Relaxed structures from a DFT study of these cases:
- tetrakis(dimethylamido)hafnium adsorbed on a full inhibitor layer of HCOOH (bound by HCOOH → CHO2* + ½ H2; 7.6 per nm²) on bare Ru(0001)
- the reaction Hf(NMe2)4 → C8H23HfN4* + H* (by C-H scission; Hf(NMe2)4 = tetrakis(dimethylamido)hafnium) at a full inhibitor layer of HCOOH (bound by HCOOH → CHO2* + ½ H2; 7.6 per nm²) on bare Ru(0001)
- the reaction [CHO2]* + Hf(NMe2)4 → NMe2* + [CHO2]Hf(NMe2)3* (Hf(NMe2)4 = tetrakis(dimethylamido)hafnium) at a full inhibitor layer of HCOOH (bound by HCOOH → CHO2* + ½ H2; 7.6 per nm²) on bare Ru(0001)
- the reaction Hf(NMe2)4 → Hf(NMe2)3* + NMe2* (Hf(NMe2)4 = tetrakis(dimethylamido)hafnium) at a full inhibitor layer of HCOOH (bound by HCOOH → CHO2* + ½ H2; 7.6 per nm²) on bare Ru(0001)
- tetrakis(dimethylamido)hafnium adsorbed on a full inhibitor layer of HCOOH (bound by HCOOH → CHO2* + ½ H2; 7.6 per nm²), less one molecule per cell, on bare Ru(0001)
- the reaction Hf(NMe2)4 → C8H23HfN4* + H* (by C-H scission; Hf(NMe2)4 = tetrakis(dimethylamido)hafnium) at a full inhibitor layer of HCOOH (bound by HCOOH → CHO2* + ½ H2; 7.6 per nm²), less one molecule per cell, on bare Ru(0001)
- the reaction Hf(NMe2)4 → Hf(NMe2)3* + NMe2* (Hf(NMe2)4 = tetrakis(dimethylamido)hafnium) at a full inhibitor layer of HCOOH (bound by HCOOH → CHO2* + ½ H2; 7.6 per nm²), less one molecule per cell, on bare Ru(0001)
- the reaction [CHO2]* + Hf(NMe2)4 → NMe2* + [CHO2]Hf(NMe2)3* (Hf(NMe2)4 = tetrakis(dimethylamido)hafnium) at a full inhibitor layer of HCOOH (bound by HCOOH → CHO2* + ½ H2; 7.6 per nm²), less one molecule per cell, on bare Ru(0001)

They can include metastable forms and reference structures, such as a clean host or a free molecule. Learned potentials proposed many of the starting structures, and made any amorphous part.

A slab (C20H36HfN4O24Ru100), relaxed in r2SCAN+rVV10 with the first 50 atoms held:
185
Lattice="13.485 0 0 -6.7425 11.6784 0 0 0 30" pbc="T T F"
Ru 0 1.557 6
Ru 2.697 1.557 6
Ru 5.394 1.557 6
Ru 8.091 1.557 6
Ru 10.788 1.557 6
Ru -1.349 3.893 6
Ru 1.348 3.893 6
Ru 4.045 3.893 6
Ru 6.742 3.893 6
Ru 9.439 3.893 6
Ru -2.697 6.229 6
Ru 0 6.229 6
Ru 2.697 6.229 6
Ru 5.394 6.229 6
Ru 8.091 6.229 6
Ru -4.046 8.564 6
Ru -1.349 8.564 6
Ru 1.348 8.564 6
Ru 4.045 8.564 6
Ru 6.742 8.564 6
Ru -5.394 10.9 6
Ru -2.697 10.9 6
Ru 0 10.9 6
Ru 2.697 10.9 6
Ru 5.394 10.9 6
Ru 1.348 0.779 8.126
Ru 4.045 0.779 8.126
Ru 6.742 0.779 8.126
Ru 9.439 0.779 8.126
Ru 12.136 0.779 8.126
Ru 0 3.114 8.126
Ru 2.697 3.114 8.126
Ru 5.394 3.114 8.126
Ru 8.091 3.114 8.126
Ru 10.788 3.114 8.126
Ru -1.349 5.45 8.126
Ru 1.348 5.45 8.126
Ru 4.045 5.45 8.126
Ru 6.742 5.45 8.126
Ru 9.439 5.45 8.126
Ru -2.697 7.786 8.126
Ru 0 7.786 8.126
Ru 2.697 7.786 8.126
Ru 5.394 7.786 8.126
Ru 8.091 7.786 8.126
Ru -4.046 10.121 8.126
Ru -1.349 10.121 8.126
Ru 1.348 10.121 8.126
Ru 4.045 10.121 8.126
Ru 6.742 10.121 8.126
Ru 5.402 6.224 10.247
Ru -1.344 8.544 10.238
Ru 1.354 8.572 10.241
Ru -2.711 10.913 10.242
Ru 0.023 10.902 10.233
Ru 0.009 1.56 10.252
Ru 2.701 1.556 10.26
Ru 5.401 1.55 10.271
Ru 8.081 1.557 10.26
Ru 10.794 1.564 10.251
Ru -1.349 3.892 10.25
Ru 1.349 3.9 10.262
Ru 4.048 3.887 10.254
Ru 6.741 3.892 10.261
Ru 9.436 3.889 10.259
Ru -2.696 6.224 10.253
Ru 0.006 6.224 10.253
Ru 2.703 6.226 10.25
Ru 8.093 6.229 10.256
Ru -4.047 8.565 10.25
Ru 4.042 8.567 10.254
Ru 6.737 8.562 10.251
Ru -5.395 10.898 10.254
Ru 2.689 10.9 10.255
Ru 5.388 10.903 10.255
Ru -1.349 10.112 12.213
Ru 1.344 0.741 12.298
Ru 6.789 0.687 12.346
Ru 4.03 0.791 12.312
Ru 9.474 0.805 12.288
Ru 12.131 0.796 12.284
Ru 0.015 3.123 12.294
Ru 2.672 3.104 12.302
Ru 5.413 3.111 12.303
Ru 8.053 3.097 12.311
Ru 10.788 3.155 12.293
Ru 9.458 5.434 12.294
Ru -1.31 5.474 12.294
Ru 1.405 5.481 12.299
Ru 4.055 5.452 12.283
Ru 6.755 5.476 12.299
Ru -2.714 7.796 12.289
Ru 0.009 7.776 12.288
Ru 2.68 7.814 12.253
Ru 5.352 7.804 12.288
Ru 8.068 7.772 12.287
Ru -4.029 10.098 12.291
Ru 1.302 10.138 12.347
Ru 4.028 10.1 12.298
Ru 6.745 10.131 12.285
H -1.733 10.59 13.928
N 0.457 10.959 14.107
O 11.987 0.859 14.347
O 9.751 0.965 14.307
O 7.928 7.619 14.341
O 6.844 10.249 14.348
O 1.249 0.498 14.359
O 4.181 0.87 14.365
O 2.425 3.046 14.371
O 7.825 3.004 14.391
O 0.174 3.136 14.355
O 5.581 3.14 14.356
O 10.75 3.4 14.352
O 9.565 5.302 14.362
O 3.967 5.511 14.353
O -1.132 5.658 14.361
O 1.728 5.673 14.388
O 6.816 5.672 14.36
O -0.032 7.616 14.365
O -2.823 7.945 14.366
O 5.15 7.961 14.368
O -3.9 9.908 14.36
O 4.051 9.916 14.384
C -0.811 10.4 14.56
H -0.719 9.358 14.847
C 10.859 0.937 14.892
C 1.288 3.052 14.917
C 6.691 3.069 14.938
C 10.17 4.355 14.921
C 2.864 5.606 14.931
C -0.594 6.637 14.926
C 7.363 6.656 14.917
C -3.433 8.889 14.935
C 4.649 8.957 14.94
C -6.047 11.195 14.922
H 2.288 10.819 15.19
H -1.17 10.981 15.415
C 1.245 11.036 15.358
C 3.895 1.062 15.553
H 7.881 0.348 15.806
H 2.849 1.124 15.859
H 10.838 0.979 15.989
H 1.277 2.997 16.015
H 6.664 3.037 16.034
H 10.191 4.362 16.018
H 2.885 5.641 16.031
H -0.609 6.645 16.023
H 7.349 6.684 16.013
H -3.561 8.854 16.024
H 4.711 8.982 16.036
H -5.998 11.148 16.017
H 0.852 10.292 16.059
O 4.799 1.162 16.447
H -1.45 9.235 17.303
H 8.458 2.055 17.52
H 0.205 8.768 17.738
O -4.97 9.418 17.707
O -3.327 10.934 17.69
H 8.242 0.408 18.146
C -0.752 9.145 18.137
H 6.857 3.805 18.232
C -4.219 10.197 18.274
Hf 5.086 0.429 18.397
C 8.092 1.463 18.38
H 2.341 1.525 18.73
N 6.703 1.732 18.675
H -1.145 8.372 18.816
N -0.585 10.415 18.814
C 6.537 3.123 19.039
H 8.743 1.719 19.233
H 5.492 3.343 19.267
H -4.272 10.321 19.376
H 1.341 9.951 19.562
C 2.671 1.676 19.763
N 4.021 1.191 19.95
H 7.14 3.387 19.923
C 0.354 10.294 19.911
H 2.59 2.75 19.989
H 1.952 1.153 20.413
H 0.496 11.257 20.406
H 0.007 9.57 20.663
C 4.492 1.401 21.3
H 5.521 1.051 21.405
H 4.473 2.467 21.575
H 3.873 0.864 22.034

A slab (C20H36HfN4O24Ru100), relaxed in r2SCAN+rVV10 with the first 50 atoms held:
185
Lattice="13.485 0 0 -6.7425 11.6784 0 0 0 30" pbc="T T F"
Ru 0 1.557 6
Ru 2.697 1.557 6
Ru 5.394 1.557 6
Ru 8.091 1.557 6
Ru 10.788 1.557 6
Ru -1.349 3.893 6
Ru 1.348 3.893 6
Ru 4.045 3.893 6
Ru 6.742 3.893 6
Ru 9.439 3.893 6
Ru -2.697 6.229 6
Ru 0 6.229 6
Ru 2.697 6.229 6
Ru 5.394 6.229 6
Ru 8.091 6.229 6
Ru -4.046 8.564 6
Ru -1.349 8.564 6
Ru 1.348 8.564 6
Ru 4.045 8.564 6
Ru 6.742 8.564 6
Ru -5.394 10.9 6
Ru -2.697 10.9 6
Ru 0 10.9 6
Ru 2.697 10.9 6
Ru 5.394 10.9 6
Ru 1.348 0.779 8.126
Ru 4.045 0.779 8.126
Ru 6.742 0.779 8.126
Ru 9.439 0.779 8.126
Ru 12.136 0.779 8.126
Ru 0 3.114 8.126
Ru 2.697 3.114 8.126
Ru 5.394 3.114 8.126
Ru 8.091 3.114 8.126
Ru 10.788 3.114 8.126
Ru -1.349 5.45 8.126
Ru 1.348 5.45 8.126
Ru 4.045 5.45 8.126
Ru 6.742 5.45 8.126
Ru 9.439 5.45 8.126
Ru -2.697 7.786 8.126
Ru 0 7.786 8.126
Ru 2.697 7.786 8.126
Ru 5.394 7.786 8.126
Ru 8.091 7.786 8.126
Ru -4.046 10.121 8.126
Ru -1.349 10.121 8.126
Ru 1.348 10.121 8.126
Ru 4.045 10.121 8.126
Ru 6.742 10.121 8.126
Ru 0.009 1.556 10.248
Ru 10.795 1.562 10.248
Ru -1.354 3.889 10.242
Ru 1.349 3.886 10.248
Ru 4.05 3.888 10.25
Ru 0.001 6.231 10.243
Ru -1.345 8.546 10.24
Ru -2.709 10.916 10.248
Ru 0.021 10.908 10.241
Ru 2.706 1.561 10.26
Ru 5.4 1.557 10.262
Ru 8.079 1.558 10.258
Ru 6.74 3.893 10.262
Ru 9.435 3.887 10.258
Ru -2.7 6.224 10.251
Ru 2.705 6.236 10.251
Ru 5.397 6.227 10.254
Ru 8.09 6.231 10.257
Ru -4.046 8.565 10.254
Ru 1.358 8.584 10.263
Ru 4.037 8.563 10.263
Ru 6.744 8.566 10.257
Ru -5.39 10.899 10.258
Ru 2.692 10.898 10.259
Ru 5.393 10.896 10.257
Ru 1.354 5.446 12.233
Ru -1.343 10.104 12.219
Ru 6.748 0.683 12.347
Ru 1.359 0.76 12.298
Ru 4.046 0.796 12.318
Ru 9.487 0.792 12.286
Ru 12.14 0.79 12.277
Ru 0.003 3.117 12.278
Ru 2.666 3.135 12.295
Ru 5.41 3.109 12.303
Ru 8.052 3.102 12.307
Ru 10.781 3.147 12.29
Ru 9.454 5.43 12.293
Ru -1.315 5.461 12.28
Ru 4.043 5.455 12.287
Ru 6.75 5.478 12.298
Ru -2.709 7.785 12.291
Ru 0.01 7.752 12.283
Ru 2.685 7.758 12.312
Ru 5.378 7.821 12.298
Ru 8.079 7.771 12.296
Ru -4.018 10.096 12.294
Ru 4.032 10.098 12.301
Ru 6.768 10.144 12.298
Ru 1.327 10.191 12.359
H -1.027 9.43 13.887
N 0.36 11.163 14.117
O 4.147 0.66 14.348
O 9.82 0.836 14.298
O 12.05 0.856 14.344
O 0.108 3.167 14.344
O 2.342 3.373 14.34
O 10.711 3.355 14.349
O 1.325 0.579 14.37
O 5.583 3.12 14.356
O 7.828 3.072 14.385
O 9.578 5.29 14.363
O 3.926 5.545 14.353
O -1.125 5.576 14.358
O 6.805 5.68 14.364
O 2.643 7.396 14.387
O 0.023 7.498 14.365
O 7.977 7.596 14.361
O -2.774 7.933 14.384
O 5.302 8.062 14.376
O -3.873 9.889 14.368
O 4.087 9.95 14.382
O 6.919 10.323 14.37
C -0.666 10.239 14.595
C 10.921 0.853 14.889
C 6.696 3.101 14.939
C 1.221 3.251 14.911
C 10.16 4.327 14.919
C 3.276 6.448 14.927
C -0.572 6.547 14.926
C 7.386 6.642 14.924
C -3.365 8.896 14.94
C 4.739 9.034 14.939
C -5.981 11.283 14.93
H -1.515 10.756 15.032
H 8.075 1.023 15.237
H -0.215 9.554 15.323
C 7.559 0.093 15.387
C 3.966 1.236 15.451
H 3.583 2.255 15.464
H 1.486 11.073 15.905
H 6.68 0.257 16.022
H 10.894 0.867 15.986
H 6.662 3.067 16.035
H 1.239 3.236 16.009
H 10.187 4.333 16.016
H 3.249 6.407 16.026
H -0.589 6.553 16.025
H 7.376 6.648 16.022
H -3.41 8.884 16.037
H 4.802 9.07 16.035
H -5.949 11.264 16.027
O 4.231 0.651 16.534
H 5.343 4.795 16.646
H 3.747 4.152 17.038
C 4.723 4.392 17.463
H -1.725 10.305 17.55
O 2.319 2.368 17.867
H 7.306 3.952 17.871
H -0.01 10.118 17.958
H 0.654 1.203 18.056
N 5.321 3.223 18.073
C 1.745 1.292 18.189
H 4.586 5.205 18.198
C -1.006 10.354 18.368
Hf 4.354 1.476 18.581
C 6.618 3.542 18.632
O 2.389 0.319 18.66
N -1.032 11.658 18.995
H 7.094 2.655 19.057
H -1.248 9.558 19.091
H 6.547 4.301 19.428
H 0.954 11.586 19.726
C 6.662 0.034 20.085
H 4.253 4.074 20.365
H 6.596 0.987 20.612
N 4.039 2.001 20.56
H -0.262 10.913 20.821
H 3.71 0.005 21.117
C 3.978 3.331 21.115
C 3.66 1.009 21.541
H 2.968 3.576 21.481
H 2.634 1.168 21.908
H 4.658 3.441 21.975
H 4.323 1.042 22.42

A slab (C12H12O24Ru100), relaxed in r2SCAN+rVV10 with the first 50 atoms held:
148
Lattice="13.485 0 0 -6.7425 11.6784 0 0 0 25" pbc="T T F"
Ru 0 1.557 6
Ru 2.697 1.557 6
Ru 5.394 1.557 6
Ru 8.091 1.557 6
Ru 10.788 1.557 6
Ru -1.349 3.893 6
Ru 1.348 3.893 6
Ru 4.045 3.893 6
Ru 6.742 3.893 6
Ru 9.439 3.893 6
Ru -2.697 6.229 6
Ru 0 6.229 6
Ru 2.697 6.229 6
Ru 5.394 6.229 6
Ru 8.091 6.229 6
Ru -4.046 8.564 6
Ru -1.349 8.564 6
Ru 1.348 8.564 6
Ru 4.045 8.564 6
Ru 6.742 8.564 6
Ru -5.394 10.9 6
Ru -2.697 10.9 6
Ru 0 10.9 6
Ru 2.697 10.9 6
Ru 5.394 10.9 6
Ru 1.348 0.779 8.126
Ru 4.045 0.779 8.126
Ru 6.742 0.779 8.126
Ru 9.439 0.779 8.126
Ru 12.136 0.779 8.126
Ru 0 3.114 8.126
Ru 2.697 3.114 8.126
Ru 5.394 3.114 8.126
Ru 8.091 3.114 8.126
Ru 10.788 3.114 8.126
Ru -1.349 5.45 8.126
Ru 1.348 5.45 8.126
Ru 4.045 5.45 8.126
Ru 6.742 5.45 8.126
Ru 9.439 5.45 8.126
Ru -2.697 7.786 8.126
Ru 0 7.786 8.126
Ru 2.697 7.786 8.126
Ru 5.394 7.786 8.126
Ru 8.091 7.786 8.126
Ru -4.046 10.121 8.126
Ru -1.349 10.121 8.126
Ru 1.348 10.121 8.126
Ru 4.045 10.121 8.126
Ru 6.742 10.121 8.126
Ru 5.392 1.564 10.245
Ru 4.047 3.889 10.244
Ru -0.002 6.232 10.248
Ru 1.355 8.569 10.246
Ru -2.702 10.897 10.245
Ru 0.012 10.892 10.236
Ru 2.699 10.906 10.249
Ru 0 1.56 10.26
Ru 2.698 1.56 10.254
Ru 8.09 1.565 10.255
Ru 10.788 1.562 10.257
Ru -1.354 3.889 10.255
Ru 1.344 3.885 10.258
Ru 6.739 3.894 10.262
Ru 9.435 3.891 10.264
Ru -2.697 6.228 10.258
Ru 2.703 6.228 10.254
Ru 5.397 6.223 10.256
Ru 8.091 6.231 10.261
Ru -4.05 8.566 10.257
Ru -1.354 8.562 10.255
Ru 4.038 8.562 10.259
Ru 6.743 8.565 10.258
Ru -5.394 10.901 10.256
Ru 5.397 10.901 10.261
Ru 1.35 5.449 12.245
Ru 6.728 0.725 12.261
Ru 1.35 0.757 12.296
Ru 4.042 0.78 12.26
Ru 9.451 0.785 12.298
Ru 12.103 0.791 12.305
Ru 0.016 3.118 12.307
Ru 2.682 3.116 12.3
Ru 5.397 3.099 12.297
Ru 8.047 3.096 12.315
Ru 10.778 3.145 12.303
Ru 4.04 5.441 12.289
Ru 9.457 5.437 12.303
Ru -1.311 5.476 12.295
Ru 6.751 5.473 12.304
Ru 2.682 7.739 12.3
Ru -2.711 7.811 12.301
Ru 0.001 7.784 12.286
Ru 5.374 7.813 12.297
Ru 8.078 7.771 12.303
Ru -4.009 10.111 12.29
Ru 1.354 10.121 12.291
Ru 4.044 10.098 12.29
Ru 6.772 10.142 12.303
Ru -1.309 10.163 12.262
O -0.763 11.342 14.09
O 9.624 0.785 14.347
O 5.532 2.961 14.336
O -0.068 7.668 14.348
O -3.764 10.024 14.335
O 1.309 0.572 14.353
O 11.875 0.83 14.365
O 7.778 2.961 14.376
O 2.495 3.127 14.357
O 0.243 3.187 14.371
O 10.715 3.348 14.359
O 9.586 5.285 14.368
O 3.891 5.512 14.352
O -1.081 5.662 14.366
O 6.819 5.667 14.362
O 2.601 7.359 14.365
O 7.983 7.594 14.359
O -2.753 8.028 14.366
O 5.284 8.032 14.371
O 4.089 9.93 14.352
O 1.157 10.223 14.37
O 6.922 10.31 14.373
C 0.185 10.844 14.832
C 10.742 0.804 14.917
C 6.644 2.904 14.93
C 1.371 3.11 14.923
C 10.158 4.317 14.929
C 3.231 6.415 14.917
C 7.396 6.634 14.921
C -0.608 6.691 14.92
C 4.719 9.011 14.925
C -3.226 9.051 14.93
C -5.984 11.277 14.929
H 0.082 11.045 15.912
H 10.728 0.801 16.013
H 6.609 2.745 16.014
H 1.38 3.046 16.018
H 10.171 4.318 16.025
H 3.19 6.377 16.015
H 7.388 6.64 16.017
H -0.65 6.724 16.016
H 4.76 9.05 16.02
H -3.138 9.137 16.017
H -5.947 11.273 16.024
O -2.027 10.764 16.962
C 5.005 0.288 17.136
O 6.128 0.839 17.064
H 4.149 0.97 17.386

A slab (C19H35HfN4O22Ru100), relaxed in r2SCAN+rVV10 with the first 50 atoms held:
181
Lattice="13.485 0 0 -6.7425 11.6784 0 0 0 30" pbc="T T F"
Ru 0 1.557 6
Ru 2.697 1.557 6
Ru 5.394 1.557 6
Ru 8.091 1.557 6
Ru 10.788 1.557 6
Ru -1.349 3.893 6
Ru 1.348 3.893 6
Ru 4.045 3.893 6
Ru 6.742 3.893 6
Ru 9.439 3.893 6
Ru -2.697 6.229 6
Ru 0 6.229 6
Ru 2.697 6.229 6
Ru 5.394 6.229 6
Ru 8.091 6.229 6
Ru -4.046 8.564 6
Ru -1.349 8.564 6
Ru 1.348 8.564 6
Ru 4.045 8.564 6
Ru 6.742 8.564 6
Ru -5.394 10.9 6
Ru -2.697 10.9 6
Ru 0 10.9 6
Ru 2.697 10.9 6
Ru 5.394 10.9 6
Ru 1.348 0.779 8.126
Ru 4.045 0.779 8.126
Ru 6.742 0.779 8.126
Ru 9.439 0.779 8.126
Ru 12.136 0.779 8.126
Ru 0 3.114 8.126
Ru 2.697 3.114 8.126
Ru 5.394 3.114 8.126
Ru 8.091 3.114 8.126
Ru 10.788 3.114 8.126
Ru -1.349 5.45 8.126
Ru 1.348 5.45 8.126
Ru 4.045 5.45 8.126
Ru 6.742 5.45 8.126
Ru 9.439 5.45 8.126
Ru -2.697 7.786 8.126
Ru 0 7.786 8.126
Ru 2.697 7.786 8.126
Ru 5.394 7.786 8.126
Ru 8.091 7.786 8.126
Ru -4.046 10.121 8.126
Ru -1.349 10.121 8.126
Ru 1.348 10.121 8.126
Ru 4.045 10.121 8.126
Ru 6.742 10.121 8.126
Ru 2.698 1.553 10.249
Ru 5.402 6.223 10.25
Ru -1.35 8.56 10.245
Ru 1.351 8.566 10.238
Ru 0.005 1.558 10.26
Ru 5.39 1.56 10.253
Ru 8.083 1.558 10.26
Ru 10.789 1.562 10.259
Ru -1.349 3.89 10.258
Ru 1.346 3.895 10.262
Ru 4.048 3.891 10.251
Ru 6.739 3.891 10.262
Ru 9.438 3.89 10.262
Ru -2.694 6.225 10.259
Ru 0.002 6.227 10.256
Ru 2.703 6.223 10.253
Ru 8.095 6.23 10.26
Ru -4.051 8.566 10.256
Ru 4.044 8.568 10.252
Ru 6.74 8.563 10.258
Ru -5.394 10.896 10.26
Ru -2.7 10.904 10.251
Ru 0.007 10.896 10.25
Ru 2.693 10.908 10.254
Ru 5.394 10.903 10.262
Ru 2.687 7.791 12.247
Ru -1.35 10.124 12.245
Ru 1.353 0.737 12.3
Ru 6.724 0.729 12.297
Ru 4.049 0.766 12.272
Ru 9.457 0.791 12.298
Ru 12.11 0.794 12.302
Ru 0.023 3.114 12.304
Ru 2.687 3.088 12.292
Ru 5.399 3.099 12.304
Ru 8.059 3.104 12.305
Ru 10.786 3.146 12.304
Ru 4.051 5.448 12.29
Ru 9.463 5.432 12.301
Ru -1.306 5.476 12.303
Ru 1.395 5.473 12.296
Ru 6.753 5.474 12.299
Ru -2.716 7.803 12.292
Ru -0.001 7.791 12.284
Ru 5.353 7.8 12.29
Ru 8.072 7.771 12.3
Ru -4.01 10.113 12.301
Ru 1.337 10.12 12.293
Ru 4.035 10.098 12.29
Ru 6.756 10.129 12.3
O 2.498 2.982 14.349
O 6.668 0.398 14.381
O 1.269 0.512 14.37
O 9.633 0.797 14.366
O 11.885 0.816 14.372
O 7.832 3.043 14.372
O 0.243 3.102 14.357
O 5.578 3.056 14.369
O 10.737 3.36 14.369
O 9.589 5.291 14.374
O 3.931 5.493 14.366
O -1.118 5.7 14.369
O 1.691 5.66 14.376
O 6.811 5.669 14.365
O 7.943 7.613 14.369
O -0.083 7.703 14.354
O 5.145 7.944 14.373
O -2.789 7.976 14.376
O 4.01 9.881 14.372
O -3.768 9.996 14.392
O 1.175 10.203 14.368
O 6.86 10.261 14.379
C 10.757 0.804 14.927
C 1.364 2.981 14.907
C 6.705 3.025 14.926
C 10.18 4.334 14.931
C 2.82 5.577 14.932
C 7.365 6.646 14.925
C -0.611 6.71 14.917
C 4.599 8.925 14.933
C -3.276 8.98 14.946
C 0.563 11.138 14.933
C -6.063 11.236 14.935
H 3.556 0.422 15.727
H 10.754 0.801 16.025
H 1.363 2.896 16.003
H 6.704 2.977 16.023
H 10.212 4.347 16.029
H 2.818 5.579 16.032
H -0.627 6.727 16.015
H 7.342 6.655 16.023
H 4.615 8.935 16.032
H -3.254 8.983 16.044
H 0.559 11.128 16.032
H -6.079 11.259 16.033
H 4.063 2.052 16.125
C 3.995 1.037 16.526
H 4.765 4.004 16.627
H 5.021 0.677 16.699
H -0.615 2.01 16.744
H -0.278 4.45 16.678
H 4.762 5.682 17.134
C 4.806 4.647 17.507
H -4.234 10.687 17.493
N 3.201 0.991 17.744
C 0.042 4.414 17.731
C -0.322 2.052 17.805
H 0.77 5.214 17.894
H 5.792 4.526 17.986
H 0.116 1.084 18.074
N 0.619 3.128 18.064
C -3.706 11.318 18.226
H -0.843 4.63 18.35
H -1.24 2.175 18.4
N 3.722 4.362 18.425
H -2.734 10.834 18.421
Hf 2.535 2.702 18.625
H 3.462 6.363 19.067
H -4.279 11.304 19.157
C 3.655 5.36 19.478
H 4.594 5.418 20.05
H 2.852 5.131 20.186
H 4.364 1.783 20.567
N 2.311 2.249 20.59
H 0.291 2.643 20.934
C 3.52 1.824 21.267
C 1.177 2.314 21.479
H 3.414 0.818 21.702
H 0.958 1.335 21.932
H 3.801 2.508 22.082
H 1.348 3.018 22.309

A slab (C19H35HfN4O22Ru100), relaxed in r2SCAN+rVV10 with the first 50 atoms held:
181
Lattice="13.485 0 0 -6.7425 11.6784 0 0 0 30" pbc="T T F"
Ru 0 1.557 6
Ru 2.697 1.557 6
Ru 5.394 1.557 6
Ru 8.091 1.557 6
Ru 10.788 1.557 6
Ru -1.349 3.893 6
Ru 1.348 3.893 6
Ru 4.045 3.893 6
Ru 6.742 3.893 6
Ru 9.439 3.893 6
Ru -2.697 6.229 6
Ru 0 6.229 6
Ru 2.697 6.229 6
Ru 5.394 6.229 6
Ru 8.091 6.229 6
Ru -4.046 8.564 6
Ru -1.349 8.564 6
Ru 1.348 8.564 6
Ru 4.045 8.564 6
Ru 6.742 8.564 6
Ru -5.394 10.9 6
Ru -2.697 10.9 6
Ru 0 10.9 6
Ru 2.697 10.9 6
Ru 5.394 10.9 6
Ru 1.348 0.779 8.126
Ru 4.045 0.779 8.126
Ru 6.742 0.779 8.126
Ru 9.439 0.779 8.126
Ru 12.136 0.779 8.126
Ru 0 3.114 8.126
Ru 2.697 3.114 8.126
Ru 5.394 3.114 8.126
Ru 8.091 3.114 8.126
Ru 10.788 3.114 8.126
Ru -1.349 5.45 8.126
Ru 1.348 5.45 8.126
Ru 4.045 5.45 8.126
Ru 6.742 5.45 8.126
Ru 9.439 5.45 8.126
Ru -2.697 7.786 8.126
Ru 0 7.786 8.126
Ru 2.697 7.786 8.126
Ru 5.394 7.786 8.126
Ru 8.091 7.786 8.126
Ru -4.046 10.121 8.126
Ru -1.349 10.121 8.126
Ru 1.348 10.121 8.126
Ru 4.045 10.121 8.126
Ru 6.742 10.121 8.126
Ru 2.699 1.552 10.248
Ru 4.048 3.892 10.248
Ru 5.402 6.223 10.247
Ru -1.349 8.56 10.245
Ru 1.351 8.566 10.239
Ru 0.005 1.558 10.259
Ru 5.39 1.56 10.253
Ru 8.083 1.559 10.259
Ru 10.789 1.561 10.259
Ru -1.35 3.89 10.257
Ru 1.345 3.896 10.261
Ru 6.74 3.89 10.261
Ru 9.439 3.89 10.262
Ru -2.695 6.225 10.258
Ru 0.002 6.227 10.256
Ru 2.702 6.224 10.253
Ru 8.095 6.229 10.259
Ru -4.049 8.567 10.255
Ru 4.044 8.568 10.252
Ru 6.74 8.563 10.257
Ru -5.394 10.896 10.259
Ru -2.701 10.903 10.251
Ru 0.007 10.896 10.251
Ru 2.692 10.908 10.254
Ru 5.394 10.903 10.261
Ru 2.686 7.791 12.247
Ru -1.348 10.124 12.245
Ru 1.354 0.737 12.299
Ru 6.724 0.73 12.297
Ru 4.049 0.765 12.27
Ru 9.456 0.791 12.298
Ru 12.111 0.794 12.3
Ru 0.021 3.113 12.302
Ru 2.686 3.088 12.287
Ru 5.396 3.098 12.301
Ru 8.057 3.104 12.304
Ru 10.786 3.145 12.302
Ru 4.051 5.448 12.286
Ru 9.463 5.434 12.299
Ru -1.307 5.474 12.301
Ru 1.395 5.473 12.296
Ru 6.753 5.474 12.296
Ru -2.716 7.803 12.292
Ru 0 7.791 12.284
Ru 5.353 7.798 12.289
Ru 8.072 7.773 12.298
Ru -4.008 10.114 12.299
Ru 1.338 10.119 12.293
Ru 4.035 10.099 12.29
Ru 6.755 10.127 12.297
O 2.495 2.975 14.339
O 6.662 0.397 14.383
O 1.275 0.506 14.372
O 9.636 0.798 14.368
O 11.887 0.816 14.371
O 7.822 3.046 14.37
O 0.241 3.101 14.356
O 5.567 3.05 14.366
O 10.734 3.361 14.368
O 9.588 5.293 14.372
O 3.938 5.481 14.358
O -1.117 5.697 14.369
O 1.699 5.653 14.379
O 6.813 5.672 14.362
O 7.944 7.616 14.367
O -0.08 7.698 14.356
O 5.142 7.94 14.372
O -2.792 7.982 14.378
O 4.013 9.88 14.372
O -3.746 10.014 14.391
O 1.176 10.207 14.369
O 6.866 10.254 14.376
C 10.76 0.806 14.927
C 1.364 2.983 14.903
C 6.693 3.028 14.922
C 10.177 4.335 14.93
C 2.829 5.552 14.932
C 7.367 6.648 14.923
C -0.608 6.705 14.918
C 4.601 8.923 14.933
C -3.271 8.99 14.946
C 0.562 11.14 14.935
C -6.049 11.223 14.934
H 10.759 0.806 16.026
H 1.37 2.918 16
H 6.695 2.983 16.019
H 10.207 4.348 16.028
H 2.834 5.513 16.031
H -0.622 6.719 16.016
H 7.344 6.657 16.021
H 4.622 8.934 16.032
H -3.257 8.991 16.046
H 0.563 11.133 16.034
H -6.052 11.231 16.032
H 3.411 0.573 16.277
H 3.723 2.305 16.313
H -0.419 4.285 16.643
H 4.96 5.491 16.744
H 5.007 1.185 16.758
C 3.924 1.366 16.843
H -0.441 1.842 16.787
H 5.282 3.872 17.362
C -0.107 4.318 17.698
C 4.955 4.871 17.653
C -0.127 1.93 17.84
H 0.496 5.221 17.84
H 3.045 6.811 17.933
H 0.462 1.044 18.095
N 0.646 3.135 18.07
N 3.498 1.42 18.233
H -1.016 4.423 18.31
N 3.649 4.801 18.278
H 5.705 5.285 18.346
H -1.04 1.916 18.456
H -3.458 11.013 18.498
Hf 2.568 3.134 18.779
C 3.206 6.094 18.756
C 3.796 0.203 18.945
H -1.868 11.659 18.93
H 2.259 6.007 19.302
H 3.938 6.547 19.442
H 3.481 0.283 19.988
N 2.383 3.075 20.801
H 0.419 2.351 20.885
H 4.319 3.845 21.073
C 1.223 2.658 21.558
C 3.461 3.512 21.664
H 1.455 1.812 22.222
H 0.838 3.471 22.193
H 3.804 2.703 22.326
H 3.153 4.351 22.307
